Relaxed structures from a DFT study of interstitial O near the interface of orthorhombic HfO2(100) on amorphous SiO2

They can include metastable forms and reference structures, such as a clean host or a free molecule. Learned potentials proposed many of the starting structures, and made any amorphous part.

A periodic cell (Hf50O175Si37, charge -2), relaxed in r2SCAN:
262
Lattice="11.2608 0 0 0.0512 11.2991 0 0 0 25.829" pbc="T T T"
O 9.649 7.98 0.018
O 11.175 10.21 0.032
O 6.711 1.083 0.114
O 2.888 6.024 0.126
O 4.948 7.643 0.225
O 9.274 1.909 0.296
O 0.363 6.779 0.313
O 7.244 8.854 0.28
O 4.858 4.147 0.391
O 2.455 10.924 0.408
Hf 9.083 4.122 0.948
Hf 2.393 1.835 0.975
Hf 1.108 4.981 0.994
Hf 3.555 9.304 1.119
Hf 11.252 8.573 1.204
Hf 5.866 2.795 1.335
Hf 4.61 5.866 1.288
Hf 6.803 10.705 1.253
Hf 10.419 0.601 1.434
Hf 8.193 7.374 1.402
O 8.752 10.696 1.734
O 4.222 1.591 1.79
O 10.876 3.683 1.831
O 6.556 6.168 1.847
O 1.859 8.414 1.887
O 0.943 1.063 2.449
O 7.66 3.308 2.391
O 2.006 3.364 2.448
O 5.325 10.031 2.398
O 3.154 5.54 2.609
O 8.857 5.574 2.554
O 4.15 7.848 2.645
O 9.888 7.886 2.555
O 6.459 1.004 2.696
O 10.985 10.179 2.672
O 0.702 6.103 2.931
O 5.266 4.007 2.993
O 7.48 8.593 3
O 3.023 10.647 3.018
O 9.76 1.609 3.094
Hf 4.605 0.498 3.618
Hf 0.252 2.817 3.616
Hf 7.026 5.082 3.629
Hf 2.414 7.282 3.622
Hf 9.235 9.633 3.722
Hf 7.913 1.789 4
Hf 3.401 4.04 4.004
Hf 10.252 6.261 4.018
Hf 5.633 8.532 3.969
Hf 1.262 10.806 3.984
O 3.476 1.942 4.448
O 10.283 4.197 4.486
O 5.779 6.468 4.45
O 1.23 8.716 4.489
O 8.046 11.026 4.503
O 0.495 1.253 5.005
O 7.247 3.525 4.999
O 9.51 8.047 5.044
O 5.028 10.286 5.014
O 2.718 5.776 5.087
O 1.654 3.509 5.198
O 8.417 5.776 5.177
O 3.906 8.021 5.236
O 10.668 10.298 5.243
O 6.123 1.259 5.262
O 9.117 1.978 5.716
O 4.633 4.22 5.689
O 0.159 6.476 5.71
O 6.902 8.756 5.675
O 2.449 11.009 5.707
Hf 2.273 1.767 6.278
Hf 9.046 4.035 6.269
Hf 4.531 6.291 6.273
Hf 0.05 8.563 6.276
Hf 6.807 10.828 6.273
Hf 10.309 0.59 6.6
Hf 5.801 2.83 6.632
Hf 8.064 7.36 6.592
Hf 3.621 9.606 6.621
Hf 1.33 5.076 6.656
O 10.88 3.906 7.121
O 6.373 6.165 7.068
O 1.889 8.487 7.122
O 8.627 10.725 7.135
O 4.087 1.671 7.172
O 0.832 1.06 7.567
O 7.581 3.366 7.601
O 9.848 7.87 7.62
O 5.386 10.15 7.638
O 3.12 5.599 7.662
O 8.718 5.612 7.796
O 4.235 7.895 7.837
O 10.973 10.123 7.81
O 6.482 1.095 7.888
O 1.956 3.329 7.896
O 9.738 1.681 8.343
O 0.737 6.201 8.325
O 7.477 8.462 8.312
O 5.194 3.891 8.36
O 3.053 10.719 8.373
Hf 4.732 0.582 8.948
Hf 0.145 2.84 8.944
Hf 6.903 5.132 8.878
Hf 2.473 7.356 8.88
Hf 9.165 9.632 8.875
Hf 1.204 10.73 9.146
Hf 10.136 6.31 9.195
Hf 7.917 1.83 9.287
Hf 3.39 3.988 9.336
Hf 5.667 8.601 9.298
O 5.657 6.519 9.661
O 1.183 8.681 9.654
O 10.274 4.294 9.751
O 8.178 11.104 9.895
O 3.527 1.899 9.993
O 0.623 1.171 10.084
O 7.272 3.582 10.166
O 2.68 5.773 10.224
O 9.52 8.076 10.226
O 5.08 10.359 10.238
O 8.327 5.865 10.383
O 10.64 10.296 10.358
O 6.15 1.325 10.532
O 3.839 8.105 10.531
O 1.591 3.477 10.576
O 6.935 8.831 10.93
O 9.195 2.092 10.982
O 4.616 4.282 10.975
O 11.245 6.513 10.99
O 2.215 10.752 11.111
Hf 4.446 6.325 11.45
Hf 0.078 8.588 11.441
Hf 2.143 1.503 11.495
Hf 8.855 4.153 11.562
Hf 9.944 0.36 11.692
Hf 6.67 10.825 11.653
Hf 1.197 5.214 11.815
Hf 8.178 7.417 11.862
Hf 5.808 2.893 11.998
O 6.327 6.274 12.173
O 1.767 8.155 12.304
Hf 3.304 9.402 12.303
O 10.796 3.942 12.402
O 8.403 11 12.548
O 0.255 1.435 12.63
O 7.454 3.422 12.704
O 2.971 5.763 12.792
O 3.405 0.908 12.948
O 9.851 8.06 12.891
O 8.669 5.68 13.002
O 10.911 10.199 12.973
O 6.012 1.125 13.066
O 5.109 10.243 13.078
O 1.89 3.24 13.18
O 4.588 7.634 13.199
Si 0.261 2.876 13.352
O 4.507 3.351 13.521
O 7.238 8.238 13.471
Si 6.097 7.129 13.611
O 0.774 5.796 13.741
Si 4.728 0.413 13.761
Si 10.273 9.135 14.053
O 2.667 9.794 14.175
Si 3.148 3.472 14.322
Si 2.251 6.089 14.291
Si 8.149 5.388 14.598
O 6.56 6.039 14.716
O 11.074 2.837 14.84
O 0.285 8.608 14.877
O 2.874 4.845 15.125
O 8.412 3.996 15.188
O 2.503 7.386 15.215
Si 1.846 8.878 15.203
O 9.186 9.478 15.201
O 4.708 0.615 15.389
O 2.843 2.329 15.433
O 9.057 6.506 15.432
O 0.611 0.546 15.955
Si 11.124 1.96 16.172
Si 4.082 1.812 16.327
O 5.055 3.113 16.484
O 9.607 1.657 16.616
O 1.757 9.587 16.691
Si 9.286 9.207 16.81
Si 9.603 6.273 16.915
Si 0.676 10.716 17.124
O 10.886 5.304 17.168
O 0.628 2.87 17.266
O 9.895 7.809 17.362
O 7.771 9.392 17.443
O 10.401 10.243 17.376
O 7.457 3.074 17.459
Si 5.995 3.614 17.701
Si 8.755 2.264 17.837
O 3.638 1.413 17.854
O 8.568 5.646 17.981
Si 11.098 3.998 18.107
O 6.023 5.204 18.064
O 1.005 0.178 18.516
O 8.205 0.986 18.672
O 9.763 3.243 18.671
Si 7.278 5.88 18.873
Si 7.094 9.029 18.888
O 5.443 2.854 19.028
O 7.228 7.457 19.162
O 5.491 9.23 19.215
Si 4.183 1.907 19.32
O 0.756 4.39 19.363
O 1.419 6.963 19.691
O 0.63 9.419 19.941
O 7.899 9.963 19.948
Si 0.447 11.011 19.936
Si 8.541 0.127 19.975
O 4.665 0.609 20.141
O 10.117 0.024 20.159
O 7.421 5.164 20.319
O 3.242 2.706 20.409
Si 1.241 5.506 20.377
O 3.13 8.86 20.49
Si 1.601 8.319 20.554
Si 4.744 8.912 20.635
O 2.683 5.164 20.991
O 1.153 0.453 21.136
O 8.018 0.94 21.247
O 5.108 4.339 21.242
O 5.235 7.529 21.326
Si 3.584 3.928 21.454
Si 6.621 4.684 21.626
O 0.204 5.621 21.622
Si 4.738 0.287 21.728
O 5.17 10.025 21.742
O 1.032 8.055 22.061
O 7.359 3.367 22.189
Si 7.303 1.775 22.38
O 3.347 0.496 22.467
O 5.783 1.246 22.501
Si 1.765 0.687 22.587
O 6.538 5.829 22.776
Si 0.457 6.712 22.795
Si 5.495 7.067 22.859
O 3.392 3.7 23.056
O 1.419 2.156 23.175
O 4.113 6.722 23.609
O 8.124 1.472 23.747
O 10.363 6.802 23.664
O 6.197 8.249 23.739
O 1.277 10.89 23.663
O 1.634 6.293 23.798
Si 2.537 2.87 24.156
Si 2.848 6.988 24.628
O 3.338 1.756 24.985
O 2.682 8.51 25.142
Si 7.911 1.941 25.25
Si 10.159 6.44 25.25
Si 5.871 8.687 25.241
Si 1.161 11.06 25.249
O 1.881 3.585 25.512
O 10.653 4.798 25.507
O 7.416 3.437 25.603
O 5.198 10.112 25.621
O 0.587 1.228 25.756
O 8.606 5.89 25.782

A periodic cell (Hf50O175Si37, charge -2), relaxed in r2SCAN:
262
Lattice="11.2608 0 0 0.0512 11.2991 0 0 0 25.829" pbc="T T T"
O 9.64 7.998 0.021
O 11.161 10.233 0.033
O 6.701 1.087 0.113
O 2.875 6.029 0.188
O 4.928 7.646 0.237
O 9.27 1.904 0.267
O 0.337 6.785 0.34
O 7.23 8.86 0.278
O 4.871 4.172 0.392
O 2.445 10.935 0.394
Hf 9.065 4.131 0.946
Hf 2.394 1.856 0.96
Hf 1.089 4.974 0.976
Hf 3.544 9.325 1.135
Hf 11.247 8.597 1.209
Hf 5.869 2.809 1.335
Hf 4.618 5.876 1.322
Hf 6.803 10.714 1.26
Hf 10.415 0.628 1.438
Hf 8.193 7.4 1.421
O 8.751 10.716 1.735
O 4.222 1.614 1.774
O 10.856 3.689 1.822
O 6.558 6.204 1.869
O 1.847 8.435 1.897
O 0.945 1.1 2.441
O 7.659 3.335 2.393
O 2.005 3.408 2.414
O 5.32 10.058 2.402
O 8.857 5.601 2.564
O 9.89 7.915 2.57
O 6.458 1.03 2.696
O 3.187 5.577 2.663
O 4.142 7.888 2.662
O 10.984 10.209 2.674
O 0.706 6.11 2.945
O 5.275 4.031 2.995
O 7.479 8.632 3.004
O 3.018 10.678 3.007
O 9.752 1.633 3.096
Hf 4.603 0.528 3.616
Hf 0.251 2.855 3.614
Hf 7.031 5.116 3.648
Hf 2.409 7.31 3.639
Hf 9.238 9.669 3.736
Hf 7.907 1.822 4.014
Hf 3.407 4.073 4.022
Hf 10.257 6.291 4.034
Hf 5.632 8.565 3.986
Hf 1.26 10.844 3.986
O 3.464 1.975 4.427
O 10.274 4.226 4.495
O 5.784 6.499 4.466
O 1.233 8.757 4.5
O 8.046 11.064 4.507
O 0.49 1.295 4.994
O 7.246 3.568 5.03
O 5.026 10.324 5.013
O 2.719 5.817 5.115
O 9.512 8.091 5.065
O 1.647 3.554 5.183
O 8.422 5.819 5.199
O 10.671 10.344 5.248
O 6.123 1.303 5.259
O 3.913 8.056 5.252
O 9.102 2.026 5.733
O 4.633 4.256 5.703
O 0.155 6.521 5.724
O 6.902 8.79 5.688
O 2.442 11.05 5.703
Hf 2.267 1.813 6.269
Hf 9.049 4.084 6.294
Hf 4.534 6.334 6.293
Hf 0.054 8.618 6.295
Hf 6.801 10.867 6.284
Hf 10.298 0.636 6.612
Hf 5.811 2.871 6.648
Hf 8.082 7.416 6.628
Hf 3.602 9.648 6.634
Hf 1.341 5.123 6.664
O 4.091 1.723 7.14
O 10.879 3.961 7.13
O 6.384 6.212 7.099
O 1.89 8.503 7.13
O 8.63 10.755 7.13
O 0.812 1.144 7.554
O 5.374 10.186 7.627
O 7.592 3.422 7.68
O 3.127 5.645 7.677
O 9.869 7.932 7.657
O 8.737 5.668 7.824
O 10.992 10.192 7.825
O 6.459 1.148 7.872
O 1.98 3.378 7.858
O 4.227 7.934 7.853
O 0.745 6.222 8.348
O 7.49 8.506 8.345
O 9.714 1.709 8.367
O 5.223 3.94 8.389
O 3.03 10.777 8.36
Hf 4.69 0.655 8.939
Hf 0.182 2.868 8.923
Hf 6.907 5.193 8.904
Hf 2.468 7.394 8.913
Hf 9.197 9.733 8.909
Hf 10.167 6.395 9.228
Hf 1.196 10.819 9.216
Hf 7.879 1.878 9.3
Hf 3.393 4.035 9.339
Hf 5.658 8.642 9.277
O 5.634 6.544 9.667
O 1.167 8.729 9.666
O 10.225 4.314 9.79
O 8.034 11.14 9.815
O 3.502 1.988 9.914
O 0.698 1.28 10.06
O 2.717 5.811 10.242
O 5.074 10.408 10.203
O 9.537 8.156 10.251
O 7.243 3.686 10.364
O 8.355 5.951 10.391
O 10.619 10.426 10.405
O 6.09 1.442 10.531
O 1.533 3.576 10.483
O 3.831 8.163 10.543
O 9.076 2.124 10.976
O 4.605 4.273 11.049
O 11.263 6.503 11.036
O 6.854 8.819 10.964
O 2.251 10.835 11.125
Hf 0.09 8.666 11.445
Hf 8.98 4.217 11.456
Hf 4.413 6.378 11.45
Hf 2.163 1.683 11.556
Hf 6.643 10.873 11.566
Hf 1.184 5.123 11.938
Hf 8.189 7.539 11.865
Hf 9.831 0.445 11.963
Hf 5.895 3.019 12.076
O 6.345 6.296 12.155
O 1.769 8.285 12.335
Hf 3.295 9.522 12.301
O 8.367 10.643 12.436
O 10.747 3.873 12.521
O 0.451 1.431 12.591
O 2.931 5.89 12.793
O 3.569 1.002 12.887
O 2.192 3.348 12.939
O 9.893 8.102 12.913
O 6.177 1.199 13.041
O 8.768 5.768 12.952
O 10.972 10.258 12.995
O 5.179 10.31 13.056
O 7.47 3.775 13.162
O 4.603 7.677 13.2
O 9.491 1.719 13.542
Si 10.865 2.525 13.455
O 4.71 3.416 13.631
Si 6.075 7.139 13.582
O 7.279 8.169 13.588
Si 4.861 0.495 13.723
O 0.762 5.798 13.831
Si 10.326 9.202 14.041
Si 7.823 5.098 14.11
Si 3.207 3.491 14.216
O 2.729 9.848 14.22
Si 2.257 6.091 14.322
O 6.483 5.918 14.623
O 0.222 2.793 14.907
O 0.321 8.683 14.903
O 2.95 4.846 15.083
O 9.182 9.564 15.131
O 2.537 7.394 15.222
Si 1.907 8.89 15.204
O 4.85 0.687 15.355
O 2.926 2.342 15.356
O 8.736 4.955 15.45
O 0.484 0.318 16.001
Si 11.252 1.845 16.18
Si 4.147 1.856 16.272
O 9.66 1.732 16.515
O 5.109 3.162 16.511
O 9.538 7.33 16.462
Si 9.223 8.92 16.62
Si 9.435 5.735 16.693
O 1.832 9.49 16.742
O 10.829 4.985 17.055
Si 0.607 10.465 17.15
O 7.552 3.081 17.302
O 0.71 2.635 17.404
O 7.791 9.121 17.413
O 10.44 9.686 17.401
Si 6.083 3.563 17.725
O 3.698 1.427 17.797
Si 8.789 2.188 17.78
Si 11.13 3.803 18.136
O 8.65 5.552 18.088
O 6.118 5.135 18.163
O 8.191 0.896 18.544
O 0.902 11.294 18.519
O 9.777 3.085 18.719
Si 7.089 8.899 18.875
O 5.61 2.709 19.02
Si 7.367 5.798 18.993
O 5.473 9.04 19.161
Si 4.258 1.857 19.271
O 7.331 7.37 19.297
O 0.719 4.349 19.37
O 1.33 6.916 19.707
Si 8.452 0.104 19.918
O 7.789 9.958 19.883
Si 0.348 10.939 19.985
O 4.656 0.529 20.086
O 0.554 9.359 20.112
O 10.061 11.24 20.165
O 3.326 2.695 20.333
O 7.518 5.079 20.429
Si 1.207 5.455 20.394
O 3.104 8.774 20.425
Si 1.582 8.248 20.595
Si 4.715 8.803 20.595
O 2.672 5.123 20.955
O 1.041 0.486 21.123
O 7.921 0.994 21.137
O 5.123 4.37 21.171
O 5.194 7.446 21.341
Si 3.613 3.91 21.405
Si 4.695 0.203 21.675
Si 6.612 4.65 21.69
O 0.207 5.542 21.67
O 5.13 9.943 21.676
O 1.123 7.944 22.124
O 7.255 3.31 22.294
O 3.287 0.427 22.374
Si 7.24 1.71 22.38
O 5.736 1.134 22.484
Si 1.719 0.686 22.557
O 6.503 5.797 22.831
Si 0.474 6.631 22.845
Si 5.456 7.036 22.892
O 3.436 3.659 23.004
O 1.429 2.169 23.137
O 4.077 6.692 23.64
O 8.086 1.389 23.729
O 10.365 6.795 23.676
O 6.155 8.24 23.743
O 1.24 10.907 23.653
O 1.621 6.198 23.877
Si 2.552 2.87 24.125
Si 2.825 6.967 24.673
O 3.336 1.749 24.956
Si 7.904 1.924 25.228
O 2.648 8.496 25.152
Si 1.146 11.08 25.244
Si 10.144 6.452 25.266
Si 5.85 8.689 25.252
O 1.894 3.599 25.473
O 10.637 4.803 25.5
O 7.42 3.428 25.575
O 5.178 10.115 25.625
O 0.585 1.252 25.747
O 8.594 5.906 25.796

A periodic cell (Hf50O175Si37, charge -2), relaxed in r2SCAN:
262
Lattice="11.2608 0 0 0.0512 11.2991 0 0 0 25.829" pbc="T T T"
O 9.631 7.993 0.015
O 11.163 10.224 0.019
O 6.705 1.075 0.093
O 2.873 6.028 0.159
O 4.926 7.643 0.237
O 9.267 1.894 0.257
O 0.332 6.781 0.328
O 7.224 8.859 0.276
O 4.864 4.159 0.372
O 2.44 10.93 0.409
Hf 9.06 4.121 0.927
Hf 2.386 1.846 0.959
Hf 1.086 4.969 0.958
Hf 3.538 9.316 1.134
Hf 11.235 8.591 1.201
Hf 5.862 2.795 1.313
Hf 4.606 5.86 1.301
Hf 6.791 10.709 1.254
Hf 10.409 0.616 1.428
Hf 8.18 7.389 1.407
O 8.741 10.706 1.729
O 4.211 1.607 1.781
O 10.854 3.681 1.807
O 6.545 6.19 1.849
O 1.838 8.424 1.885
O 0.932 1.089 2.446
O 7.646 3.322 2.367
O 1.994 3.393 2.41
O 5.309 10.051 2.405
O 8.844 5.587 2.544
O 3.163 5.565 2.634
O 9.874 7.905 2.557
O 6.446 1.022 2.683
O 4.124 7.88 2.668
O 10.975 10.198 2.666
O 0.691 6.105 2.93
O 5.255 4.024 2.972
O 7.462 8.612 3.001
O 3.005 10.669 3.022
O 9.741 1.622 3.086
Hf 4.593 0.517 3.617
Hf 0.234 2.841 3.604
Hf 7.012 5.102 3.624
Hf 2.386 7.296 3.623
Hf 9.218 9.658 3.724
Hf 7.895 1.803 3.999
Hf 3.39 4.061 4
Hf 10.236 6.279 4.012
Hf 5.614 8.553 3.986
Hf 1.245 10.833 3.99
O 3.453 1.96 4.443
O 10.252 4.211 4.471
O 5.766 6.485 4.452
O 1.217 8.745 4.486
O 8.018 11.045 4.5
O 0.473 1.285 5.015
O 7.23 3.546 4.992
O 9.49 8.073 5.045
O 5 10.311 5.021
O 2.704 5.802 5.093
O 1.633 3.54 5.165
O 8.395 5.804 5.174
O 10.648 10.33 5.236
O 6.097 1.285 5.254
O 3.909 8.042 5.278
O 9.088 1.998 5.718
O 4.617 4.246 5.683
O 0.139 6.503 5.7
O 6.878 8.781 5.689
O 2.413 11.031 5.727
Hf 2.251 1.803 6.271
Hf 9.021 4.064 6.266
Hf 4.512 6.313 6.285
Hf 0.039 8.594 6.273
Hf 6.764 10.851 6.285
Hf 10.277 0.614 6.609
Hf 5.777 2.853 6.635
Hf 1.326 5.108 6.638
Hf 8.047 7.388 6.599
Hf 3.585 9.629 6.658
O 10.865 3.937 7.093
O 6.347 6.204 7.085
O 1.873 8.472 7.107
O 8.6 10.743 7.128
O 4.059 1.701 7.171
O 0.801 1.122 7.605
O 7.557 3.394 7.607
O 9.834 7.901 7.621
O 3.107 5.631 7.663
O 5.35 10.181 7.653
O 1.966 3.365 7.837
O 8.7 5.643 7.781
O 10.965 10.158 7.798
O 6.433 1.123 7.875
O 4.195 7.941 7.931
O 0.731 6.215 8.319
O 7.45 8.473 8.347
O 9.696 1.698 8.354
O 5.178 3.919 8.368
O 2.999 10.765 8.392
Hf 0.15 2.883 8.896
Hf 6.877 5.181 8.889
Hf 2.437 7.362 8.91
Hf 9.146 9.652 8.871
Hf 4.664 0.631 8.969
Hf 10.122 6.355 9.191
Hf 1.147 10.834 9.179
Hf 7.853 1.851 9.258
Hf 3.372 4.047 9.347
Hf 5.648 8.609 9.368
O 1.219 8.761 9.641
O 10.191 4.289 9.699
O 5.643 6.542 9.706
O 8.101 11.11 9.862
O 3.438 1.931 10.04
O 0.475 1.273 10.176
O 7.223 3.618 10.192
O 2.734 5.829 10.243
O 9.516 8.093 10.219
O 5.045 10.396 10.247
O 10.599 10.32 10.32
O 1.535 3.559 10.428
O 8.339 5.897 10.353
O 6.094 1.375 10.496
O 3.929 8.173 10.752
O 0.042 6.531 10.946
O 9.015 2.092 11.025
O 4.577 4.295 11.022
O 6.92 8.826 11.042
O 2.062 10.88 11.109
Hf 8.907 4.147 11.42
Hf 0.088 8.61 11.404
Hf 2.001 1.684 11.577
Hf 4.485 6.363 11.599
Hf 6.667 10.857 11.615
Hf 9.911 0.386 11.68
Hf 1.205 5.172 11.845
Hf 8.182 7.408 11.922
Hf 5.778 2.944 11.99
O 6.445 6.2 12.142
O 10.87 3.957 12.261
O 1.769 8.318 12.311
Hf 3.215 9.66 12.253
O 8.396 10.939 12.53
O 11.2 1.543 12.787
O 7.29 3.788 12.805
O 2.891 5.876 12.771
O 3.402 0.754 12.873
O 2.119 3.257 12.933
O 8.896 5.607 12.907
O 9.889 8.096 12.886
O 10.955 10.249 12.889
O 6.026 1.13 13.014
O 5.158 10.193 13.06
Si 10.736 2.936 13.527
O 4.605 3.299 13.571
O 4.753 7.134 13.59
Si 4.759 0.379 13.722
O 7.38 7.859 13.732
O 0.741 5.777 13.77
Si 6.279 6.692 13.756
O 9.189 3.201 13.902
Si 10.318 9.227 13.986
Si 8.234 4.667 14.118
Si 3.142 3.437 14.212
O 2.756 9.79 14.225
Si 2.228 6.069 14.304
O 6.795 5.416 14.635
O 0.307 2.924 14.899
O 0.309 8.743 14.862
O 2.895 4.8 15.054
O 9.176 9.598 15.076
O 2.441 7.35 15.25
Si 1.891 8.872 15.207
O 4.789 0.618 15.345
O 2.905 2.303 15.372
O 9.072 5.079 15.5
O 0.621 0.425 15.97
Si 0.115 1.947 16.157
Si 4.154 1.826 16.262
O 9.775 1.781 16.463
O 5.15 3.112 16.46
O 9.657 7.463 16.598
Si 9.242 9.026 16.6
O 1.809 9.511 16.73
Si 9.602 5.857 16.774
Si 0.642 10.563 17.114
O 7.612 3.077 17.221
O 11.014 5.175 17.239
O 10.425 9.884 17.335
O 0.803 2.733 17.393
O 7.793 9.213 17.371
Si 8.879 2.23 17.719
Si 6.14 3.557 17.654
O 3.722 1.431 17.798
O 6.182 5.127 18.098
O 8.724 5.587 18.104
Si 11.227 3.87 18.177
O 0.879 0.07 18.503
O 8.305 0.935 18.5
O 9.842 3.141 18.664
Si 7.095 8.949 18.828
Si 7.402 5.827 18.944
O 5.662 2.723 18.969
O 5.481 9.082 19.146
O 7.326 7.408 19.209
Si 4.308 1.884 19.255
O 0.802 4.268 19.478
O 1.381 6.886 19.712
O 7.801 10.006 19.839
Si 8.504 0.134 19.88
O 0.605 9.353 19.995
Si 0.386 10.938 19.953
O 4.704 0.558 20.076
O 10.1 11.218 20.18
O 3.377 2.722 20.32
O 7.527 5.142 20.404
Si 1.254 5.443 20.438
O 3.127 8.776 20.436
Si 1.6 8.249 20.561
Si 4.74 8.824 20.583
O 2.712 5.141 21.033
O 1.09 0.438 21.12
O 7.965 1.039 21.09
O 5.164 4.37 21.173
O 5.229 7.466 21.326
Si 3.657 3.911 21.42
Si 4.737 0.226 21.661
Si 6.652 4.68 21.671
O 0.216 5.562 21.678
O 5.159 9.963 21.665
O 1.082 7.993 22.085
Si 7.287 1.74 22.342
O 7.317 3.342 22.264
O 3.333 0.45 22.374
O 5.784 1.163 22.458
Si 1.759 0.673 22.551
O 6.527 5.816 22.824
Si 0.465 6.676 22.829
Si 5.474 7.05 22.876
O 3.486 3.63 23.017
O 1.456 2.157 23.127
O 4.09 6.706 23.622
O 8.111 1.4 23.704
O 10.358 6.815 23.668
O 6.159 8.253 23.74
O 1.282 10.899 23.654
O 1.622 6.252 23.851
Si 2.574 2.856 24.122
Si 2.837 6.983 24.654
O 3.343 1.735 24.97
O 2.663 8.508 25.148
Si 7.907 1.916 25.206
Si 5.845 8.689 25.249
Si 1.153 11.071 25.24
Si 10.139 6.45 25.252
O 1.899 3.591 25.463
O 10.636 4.8 25.483
O 7.418 3.418 25.555
O 5.172 10.113 25.629
O 0.584 1.242 25.743
O 8.59 5.899 25.78
